Relaxed surfaces of Mo2C (Pbcn)

Miller indices refer to the conventional cell with roughly a = 4.7 Å, b = 6.1 Å, c = 5.2 Å. A slab's termination, or an adsorbate's site, needn't be the most stable one. Unless it was free, the lattice is the bulk crystal's, which may come from another functional.

A (111) slab with O added as an adsorbate (C12Mo24O), relaxed in RPBE with the first 23 atoms held:
37
Lattice="7.0846 0 0 3.2017 7.0343 0 0 0 23.4622" pbc="T T F"
Mo 3.618 4.366 6.273
Mo 7.89 4.005 6.843
C 9.265 5.647 6.848
C 7.685 1.887 6.887
Mo 5.64 2.055 7.058
Mo 2.643 1.811 7.389
C 5.791 6.783 7.646
Mo 3.691 6.949 7.676
C 4.13 3.307 7.833
Mo 7.852 6.705 8.035
Mo 5.667 4.758 8.244
Mo 2.632 4.448 8.838
Mo 7.568 2.58 9.099
Mo 4.661 2.289 9.602
Mo 2.424 0.355 9.819
C 4.533 0.21 10.066
C 6.095 3.788 10.071
Mo 6.639 0.043 10.282
Mo 7.53 5.224 10.68
C 0.989 1.478 10.892
C 2.552 5.057 10.896
Mo 4.661 4.912 11.143
Mo 2.424 2.978 11.36
Mo 6.613 2.697 11.84
Mo 4.455 0.788 12.134
Mo 1.423 0.481 12.673
Mo 9.504 5.582 12.942
C 2.946 1.969 13.068
Mo 6.62 5.358 13.313
C 4.5 5.502 13.302
Mo 4.496 3.44 13.516
C 6.531 3.374 14.026
Mo 6.217 1.223 14.07
Mo 1.463 3.085 14.137
C 8.072 6.659 14.122
Mo 3.385 1.045 14.738
O 2.204 2.254 15.745

A (111) slab with O added as an adsorbate (C12Mo24O), relaxed in RPBE with the first 23 atoms held:
37
Lattice="7.0846 0 0 3.2017 7.0343 0 0 0 23.4622" pbc="T T F"
Mo 3.618 4.366 6.273
Mo 7.89 4.005 6.843
C 9.265 5.647 6.848
C 7.685 1.887 6.887
Mo 5.64 2.055 7.058
Mo 2.643 1.811 7.389
C 5.791 6.783 7.646
Mo 3.691 6.949 7.676
C 4.13 3.307 7.833
Mo 7.852 6.705 8.035
Mo 5.667 4.758 8.244
Mo 2.632 4.448 8.838
Mo 7.568 2.58 9.099
Mo 4.661 2.289 9.602
Mo 2.424 0.355 9.819
C 4.533 0.21 10.066
C 6.095 3.788 10.071
Mo 6.639 0.043 10.282
Mo 7.53 5.224 10.68
C 0.989 1.478 10.892
C 2.552 5.057 10.896
Mo 4.661 4.912 11.143
Mo 2.424 2.978 11.36
Mo 6.602 2.694 11.873
Mo 4.401 0.831 12.115
Mo 1.438 0.505 12.703
Mo 9.505 5.582 12.93
C 2.931 1.956 13.167
Mo 6.581 5.356 13.284
C 4.482 5.511 13.301
Mo 4.441 3.441 13.572
Mo 8.527 3.206 13.908
Mo 6.229 1.265 14.111
C 6.48 3.382 14.069
C 8.086 6.666 14.052
Mo 3.453 0.866 14.906
O 3.043 0.88 16.574

A (111) slab with C added as an adsorbate (C13Mo24), relaxed in r2SCAN with the first 18 atoms held:
37
Lattice="7.032 0 0 3.1698 6.9919 0 0 0 23.4035" pbc="T T F"
Mo 3.598 4.333 6.281
C 9.193 5.602 6.841
C 7.621 1.869 6.879
Mo 7.817 3.975 6.853
Mo 5.587 2.033 7.056
Mo 2.622 1.797 7.381
C 5.739 6.743 7.642
Mo 3.651 6.905 7.673
C 4.093 3.285 7.83
Mo 7.791 6.671 8.016
Mo 5.623 4.731 8.22
Mo 2.606 4.418 8.822
Mo 7.513 2.573 9.074
Mo 4.625 2.273 9.584
Mo 2.408 0.355 9.797
C 4.505 0.203 10.035
C 6.046 3.769 10.04
Mo 6.599 0.045 10.242
Mo 7.467 5.19 10.681
C 0.986 1.493 10.861
C 2.535 5.043 10.869
Mo 4.636 4.896 11.114
Mo 2.425 2.981 11.289
Mo 6.54 2.666 11.836
Mo 4.432 0.818 12.062
Mo 1.364 0.521 12.676
Mo 9.437 5.655 12.88
C 2.998 1.972 12.986
Mo 6.554 5.339 13.237
C 4.458 5.472 13.231
Mo 4.399 3.452 13.544
Mo 8.434 3.099 13.869
C 6.405 3.37 13.98
C 8.006 6.696 14.051
Mo 6.289 1.269 14.265
Mo 3.262 0.936 14.619
C 1.195 1.198 14.827

A (111) slab with O added as an adsorbate (C12Mo24O), relaxed in r2SCAN with the first 18 atoms held:
37
Lattice="7.032 0 0 3.1698 6.9919 0 0 0 23.4035" pbc="T T F"
Mo 3.598 4.333 6.281
C 9.193 5.602 6.841
C 7.621 1.869 6.879
Mo 7.817 3.975 6.853
Mo 5.587 2.033 7.056
Mo 2.622 1.797 7.381
C 5.739 6.743 7.642
Mo 3.651 6.905 7.673
C 4.093 3.285 7.83
Mo 7.791 6.671 8.016
Mo 5.623 4.731 8.22
Mo 2.606 4.418 8.822
Mo 7.513 2.573 9.074
Mo 4.625 2.273 9.584
Mo 2.408 0.355 9.797
C 4.505 0.203 10.035
C 6.046 3.769 10.04
Mo 6.599 0.045 10.242
Mo 7.476 5.195 10.679
C 0.993 1.478 10.855
C 2.539 5.049 10.877
Mo 4.631 4.89 11.108
Mo 2.406 2.982 11.334
Mo 6.57 2.684 11.803
Mo 4.436 0.794 12.096
Mo 1.422 0.489 12.636
Mo 9.437 5.547 12.914
C 2.937 1.968 13.018
C 4.477 5.478 13.247
Mo 6.581 5.34 13.264
Mo 4.474 3.429 13.464
Mo 6.191 1.226 14.002
C 6.496 3.369 13.977
Mo 1.463 3.097 14.071
C 8.017 6.634 14.077
Mo 3.367 1.055 14.677
O 2.2 2.263 15.66

A (111) slab with O added as an adsorbate (C12Mo24O), relaxed in r2SCAN with the first 18 atoms held:
37
Lattice="7.032 0 0 3.1698 6.9919 0 0 0 23.4035" pbc="T T F"
Mo 3.598 4.333 6.281
C 9.193 5.602 6.841
C 7.621 1.869 6.879
Mo 7.817 3.975 6.853
Mo 5.587 2.033 7.056
Mo 2.622 1.797 7.381
C 5.739 6.743 7.642
Mo 3.651 6.905 7.673
C 4.093 3.285 7.83
Mo 7.791 6.671 8.016
Mo 5.623 4.731 8.22
Mo 2.606 4.418 8.822
Mo 7.513 2.573 9.074
Mo 4.625 2.273 9.584
Mo 2.408 0.355 9.797
C 4.505 0.203 10.035
C 6.046 3.769 10.04
Mo 6.599 0.045 10.242
Mo 7.468 5.189 10.67
C 0.988 1.477 10.862
C 2.541 5.046 10.868
Mo 4.64 4.909 11.127
Mo 2.396 2.989 11.294
Mo 6.536 2.669 11.827
Mo 4.484 0.82 12.076
Mo 1.389 0.514 12.689
Mo 9.432 5.602 12.889
C 3.002 1.954 12.965
Mo 6.573 5.318 13.24
C 4.459 5.47 13.251
Mo 4.417 3.433 13.551
Mo 1.436 3.11 13.839
C 6.43 3.386 13.99
C 8.033 6.691 14.069
Mo 6.285 1.254 14.178
Mo 3.358 0.932 14.586
O 1.25 1.123 14.833

A (111) slab with O added as an adsorbate (C12Mo24O), relaxed in r2SCAN with the first 18 atoms held:
37
Lattice="7.032 0 0 3.1698 6.9919 0 0 0 23.4035" pbc="T T F"
Mo 3.598 4.333 6.281
C 9.193 5.602 6.841
C 7.621 1.869 6.879
Mo 7.817 3.975 6.853
Mo 5.587 2.033 7.056
Mo 2.622 1.797 7.381
C 5.739 6.743 7.642
Mo 3.651 6.905 7.673
C 4.093 3.285 7.83
Mo 7.791 6.671 8.016
Mo 5.623 4.731 8.22
Mo 2.606 4.418 8.822
Mo 7.513 2.573 9.074
Mo 4.625 2.273 9.584
Mo 2.408 0.355 9.797
C 4.505 0.203 10.035
C 6.046 3.769 10.04
Mo 6.599 0.045 10.242
Mo 7.468 5.196 10.653
C 0.985 1.481 10.857
C 2.529 5.035 10.86
Mo 4.627 4.891 11.095
Mo 2.413 2.957 11.315
Mo 6.551 2.68 11.836
Mo 4.374 0.835 12.068
Mo 1.43 0.506 12.66
Mo 9.432 5.544 12.882
C 2.905 1.951 13.127
Mo 6.535 5.333 13.224
C 4.45 5.482 13.238
Mo 4.408 3.429 13.519
Mo 8.468 3.21 13.842
Mo 6.191 1.264 14.038
C 6.433 3.373 14.014
C 8.029 6.627 14
Mo 3.426 0.863 14.828
O 2.961 0.924 16.465
